Relaxed structures from a DFT study of the reaction SiH2Cl* + H* → SiH2* + HCl(g) (elimination from an adsorbed fragment; the group's Cl leaves with the other site's H) at two bonded surface atoms (Ge-SiH2Cl and Ge-H) on otherwise H-covered Si(110)

They can include metastable forms and reference structures, such as a clean host or a free molecule. Learned potentials proposed many of the starting structures, and made any amorphous part.

A slab (Ge2H24Si59), relaxed in r2SCAN+rVV10 with the first 24 atoms held:
85
Lattice="11.5311 0 0 0 10.8716 0 0 0 25" pbc="T T F"
H 0 0.499 6
H 3.844 0.499 6
H 7.687 0.499 6
H 1.922 3.578 6
H 5.766 3.578 6
H 9.609 3.578 6
H 0 5.934 6
H 3.844 5.934 6
H 7.687 5.934 6
H 1.922 9.014 6
H 5.766 9.014 6
H 9.609 9.014 6
Si 0 1.359 7.217
Si 3.844 1.359 7.217
Si 7.687 1.359 7.217
Si 1.922 2.718 7.217
Si 5.766 2.718 7.217
Si 9.609 2.718 7.217
Si 0 6.795 7.217
Si 3.844 6.795 7.217
Si 7.687 6.795 7.217
Si 1.922 8.154 7.217
Si 5.766 8.154 7.217
Si 9.609 8.154 7.217
Si 0.001 0.004 9.128
Si 3.845 0.011 9.147
Si 7.681 0.007 9.128
Si 1.927 4.07 9.128
Si 5.763 4.066 9.147
Si 9.608 4.073 9.128
Si 0.001 5.422 9.121
Si 3.846 5.43 9.127
Si 7.686 5.428 9.128
Si 1.923 9.52 9.127
Si 5.763 9.519 9.127
Si 9.608 9.526 9.121
Si 0 1.359 11.049
Si 7.683 1.363 11.049
Si 1.924 2.714 11.049
Si 9.607 2.717 11.049
Si 3.84 6.802 11.034
Si 7.698 6.806 11.03
Si 11.521 6.79 11.025
Si 1.909 8.143 11.03
Si 5.768 8.147 11.034
Si 9.618 8.159 11.025
Si 3.846 1.349 11.098
Si 5.762 2.728 11.097
Si 1.9 4.107 12.937
Si 7.707 10.841 12.937
Si 9.598 4.079 12.966
Si 5.76 4.17 12.978
Si 3.816 5.473 12.967
Si 7.703 5.476 12.962
Si 11.51 5.451 12.952
Si 1.905 9.473 12.962
Si 5.791 9.476 12.968
Si 9.628 9.497 12.952
Si 3.847 10.779 12.979
Si 0.009 10.87 12.966
Si 7.701 1.324 14.829
Si 1.905 2.753 14.829
Ge 3.783 1.306 14.879
Si 0.008 1.383 14.866
Si 9.598 2.694 14.866
Ge 5.822 2.769 14.875
Si 3.835 6.812 14.894
Si 7.701 6.809 14.894
Si 11.521 6.793 14.88
Si 1.906 8.139 14.893
Si 5.771 8.136 14.894
Si 9.617 8.155 14.881
H 7.685 0.462 16.05
H 1.919 3.616 16.049
H 0.034 0.524 16.089
H 9.572 3.553 16.089
H 3.839 5.91 16.087
H 7.715 5.909 16.087
H 11.508 5.901 16.08
H 1.892 9.039 16.087
H 5.767 9.037 16.088
H 9.63 9.047 16.081
Si 4.804 2.043 16.867
H 5.713 1.211 17.692
H 3.893 2.877 17.687

A slab (Ge2H24Si59), relaxed in r2SCAN+rVV10 with the first 24 atoms held:
85
Lattice="11.5311 0 0 0 10.8716 0 0 0 25" pbc="T T F"
H 0 0.499 6
H 3.844 0.499 6
H 7.687 0.499 6
H 1.922 3.578 6
H 5.766 3.578 6
H 9.609 3.578 6
H 0 5.934 6
H 3.844 5.934 6
H 7.687 5.934 6
H 1.922 9.014 6
H 5.766 9.014 6
H 9.609 9.014 6
Si 0 1.359 7.217
Si 3.844 1.359 7.217
Si 7.687 1.359 7.217
Si 1.922 2.718 7.217
Si 5.766 2.718 7.217
Si 9.609 2.718 7.217
Si 0 6.795 7.217
Si 3.844 6.795 7.217
Si 7.687 6.795 7.217
Si 1.922 8.154 7.217
Si 5.766 8.154 7.217
Si 9.609 8.154 7.217
Si 0.004 -0.001 9.128
Si 3.842 0.008 9.142
Si 1.92 4.068 9.137
Si 5.761 4.073 9.13
Si 9.613 4.079 9.129
Si 0.006 5.439 9.134
Si 3.84 5.433 9.128
Si 7.684 5.428 9.117
Si 1.926 9.517 9.127
Si 5.759 9.519 9.127
Si 9.613 9.519 9.129
Si 7.686 10.869 9.131
Si 5.751 2.696 11.039
Si 9.611 2.704 11.035
Si 3.839 6.805 11.036
Si 7.684 6.83 11.002
Si 9.622 8.155 11.048
Si 3.838 1.333 11.09
Si 7.686 1.349 11.055
Si 11.527 1.342 11.055
Si 1.923 2.704 11.059
Si 0.018 6.806 11.052
Si 1.933 8.182 11.061
Si 5.752 8.174 11.057
Si 5.749 4.08 12.93
Si 9.632 4.069 12.944
Si 3.826 5.433 12.939
Si 7.685 5.39 12.855
Si 1.928 4.041 12.99
Si 0.02 5.424 12.953
Si 9.594 9.488 12.986
Si 1.958 9.562 12.976
Si 5.726 9.553 12.971
Si -0.001 10.86 12.99
Si 7.684 10.862 12.985
Si 3.849 0.116 13.116
Si 7.618 6.828 14.667
Si 3.781 6.798 14.848
Si 0.059 1.385 14.875
Si 7.735 1.387 14.869
Si 2.013 2.683 14.907
Si 9.661 2.705 14.851
Ge 5.777 2.757 14.928
Si 0.01 6.769 14.877
Si 5.701 8.143 14.87
Si 9.596 8.074 14.913
Si 1.889 8.174 14.865
Ge 3.851 1.17 15.36
H 7.365 5.549 15.836
H 9.653 3.602 16.049
H 7.727 0.529 16.095
H 11.527 0.508 16.086
H 1.838 3.625 16.061
H 0.04 5.908 16.098
H 3.753 5.931 16.061
H 5.819 8.946 16.122
H 9.503 8.92 16.14
H 1.901 9.003 16.108
Si 6.511 4.343 16.56
H 5.542 5.177 17.314
H 7.562 3.881 17.504

A slab (Ge2H24Si59), relaxed in r2SCAN+rVV10 with the first 24 atoms held:
85
Lattice="11.5311 0 0 0 10.8716 0 0 0 25" pbc="T T F"
H 0 0.499 6
H 3.844 0.499 6
H 7.687 0.499 6
H 1.922 3.578 6
H 5.766 3.578 6
H 9.609 3.578 6
H 0 5.934 6
H 3.844 5.934 6
H 7.687 5.934 6
H 1.922 9.014 6
H 5.766 9.014 6
H 9.609 9.014 6
Si 0 1.359 7.217
Si 3.844 1.359 7.217
Si 7.687 1.359 7.217
Si 1.922 2.718 7.217
Si 5.766 2.718 7.217
Si 9.609 2.718 7.217
Si 0 6.795 7.217
Si 3.844 6.795 7.217
Si 7.687 6.795 7.217
Si 1.922 8.154 7.217
Si 5.766 8.154 7.217
Si 9.609 8.154 7.217
Si 0 0 9.129
Si 3.843 0.005 9.141
Si 7.689 0.001 9.136
Si 1.918 4.076 9.132
Si 5.767 4.074 9.126
Si 9.611 4.07 9.136
Si 3.844 5.428 9.116
Si 7.689 5.433 9.129
Si 11.527 5.438 9.134
Si 1.922 9.519 9.128
Si 5.765 9.52 9.127
Si 9.609 9.517 9.127
Si 1.93 2.706 11.042
Si 5.759 2.697 11.03
Si 3.841 6.83 11
Si 7.688 6.808 11.036
Si 0.016 1.34 11.058
Si 3.839 1.329 11.088
Si 7.686 1.353 11.064
Si 9.618 2.7 11.054
Si 11.52 6.805 11.051
Si 1.91 8.161 11.051
Si 5.773 8.175 11.057
Si 9.6 8.176 11.057
Si 5.769 4.079 12.918
Si 3.834 5.389 12.85
Si 7.693 5.431 12.936
Si 7.662 0.052 13.033
Si 1.908 4.035 12.975
Si 9.613 4.074 12.96
Si 0.009 5.424 12.952
Si 1.964 9.494 12.988
Si 5.735 9.553 12.973
Si 9.597 9.553 12.975
Si 0.016 10.86 12.996
Si 3.827 0.057 13.081
Si 3.917 6.82 14.674
Si 7.748 6.798 14.841
Si 0.002 1.391 14.879
Si 7.646 1.479 14.945
Si 1.974 2.655 14.877
Ge 5.572 2.716 14.874
Si 9.615 2.739 14.89
Si 11.529 6.767 14.877
Si 1.94 8.075 14.921
Si 5.83 8.142 14.87
Si 9.645 8.165 14.861
Ge 3.762 1.073 15.296
H 4.196 5.549 15.856
H 1.857 3.606 16.033
H 11.515 0.515 16.092
H 9.661 3.639 16.083
H 7.78 5.939 16.06
H 11.483 5.905 16.097
H 5.727 8.944 16.125
H 9.622 9.002 16.1
H 7.635 0.599 16.154
H 2.026 8.911 16.153
Si 5.043 4.336 16.566
H 6.029 5.154 17.317
H 3.987 3.89 17.511
